Relaxed structures: Fm-3m Pt(111) on R-3m B6O(0001)

4 cells of Pt(111) on 1 of B6O(0001), with [01-1] along [11-20]; the film is strained by −3.5% and −3.5% in the plane and +4.8% along its normal. The learned potential PET-MAD placed the film on the substrate, for up to three pairs of terminations. DFT then relaxed up to 6 Å on each side of the interface, with the rest of the substrate held and the rest of the film rigid, and the same atoms of each slab alone.

The interface (B48O8Pt24), relaxed in r2SCAN+rVV10:
80
Lattice="5.3727 0 0 -2.6864 4.6529 0 0 0 43.2" pbc="T T F"
B 1.869 1.081 7.191
B 3.5 1.081 7.19
B 2.687 2.494 7.191
O 0.001 3.103 7.936
B -1.255 2.378 8.143
B 1.258 2.377 8.149
B 0 4.554 8.145
B 1.257 0.728 8.806
B 4.118 0.726 8.803
B 2.686 3.203 8.806
O 0 0.001 9.096
B 2.688 0.533 9.838
B 1.805 2.062 9.838
B 3.569 2.062 9.837
B -0.89 2.588 11.145
B 0.89 2.588 11.145
B 0 4.13 11.145
O 0 0 11.976
B 0 1.472 12.203
B -1.412 3.917 12.203
B 1.412 3.917 12.203
B 2.686 0.079 12.85
B 1.412 2.287 12.85
B 3.961 2.287 12.85
O 2.686 1.551 13.076
B 0 2.074 13.907
B -0.89 3.616 13.907
B 0.89 3.616 13.907
B 0 1.028 15.232
B -1.796 4.139 15.232
B 1.796 4.139 15.232
O 2.686 1.551 16.063
B 1.412 0.815 16.29
B 3.961 0.815 16.29
B 2.686 3.023 16.29
B 0 1.63 16.936
B -1.275 3.838 16.936
B 1.275 3.838 16.936
O 0 3.102 17.163
B 0.891 0.514 17.992
B 4.483 0.514 17.993
B 2.687 3.625 17.993
B 1.798 1.034 19.319
B 3.576 1.034 19.322
B 2.687 2.574 19.316
O -0.001 3.099 20.102
B -1.264 2.369 20.375
B 1.263 2.37 20.37
B 0 4.558 20.377
B 1.268 0.73 21.009
B 4.106 0.729 21.013
B 2.686 3.185 21.006
O 2.688 4.648 21.227
B 2.686 0.534 22.047
B 1.804 2.059 22.04
B 3.566 2.058 22.046
Pt -1.351 2.346 24.036
Pt 1.303 2.348 24.009
Pt -0.023 4.647 24.035
Pt 5.357 0.007 24.277
Pt 1.288 0.81 26.544
Pt -0.056 3.131 26.509
Pt 2.627 3.128 26.544
Pt 3.97 0.807 26.552
Pt -0.225 1.677 28.93
Pt 2.461 1.675 28.893
Pt -1.565 4 28.944
Pt 1.117 4.001 28.93
Pt 2.304 0.212 31.296
Pt 4.991 0.212 31.296
Pt 0.961 2.539 31.296
Pt 3.648 2.539 31.296
Pt 0.964 0.985 33.662
Pt 3.651 0.985 33.662
Pt -0.379 3.312 33.662
Pt 2.308 3.312 33.662
Pt -0.382 1.76 36.074
Pt 2.304 1.76 36.074
Pt -1.725 4.086 36.074
Pt 0.961 4.086 36.074

The strained slab of Fm-3m Pt(111) alone (Pt24), relaxed in r2SCAN+rVV10:
24
Lattice="5.3727 0 0 -2.6864 4.6529 0 0 0 25.6" pbc="T T F"
Pt 0.007 1.654 6.84
Pt 2.694 1.654 6.84
Pt -1.336 3.98 6.84
Pt 1.351 3.98 6.841
Pt 1.356 2.013 9.24
Pt 4.043 2.013 9.24
Pt 0.013 4.339 9.24
Pt 2.7 4.34 9.24
Pt 0.017 2.126 11.621
Pt 2.703 2.126 11.621
Pt -1.327 4.453 11.621
Pt 1.36 4.452 11.621
Pt 1.361 2.294 14.014
Pt 4.047 2.294 14.014
Pt 0.018 4.621 14.014
Pt 2.704 4.621 14.014
Pt 1.364 0.741 16.38
Pt 4.05 0.741 16.38
Pt 0.021 3.067 16.38
Pt 2.707 3.067 16.38
Pt 0.017 1.516 18.792
Pt 2.704 1.516 18.792
Pt -1.326 3.842 18.792
Pt 1.361 3.842 18.792
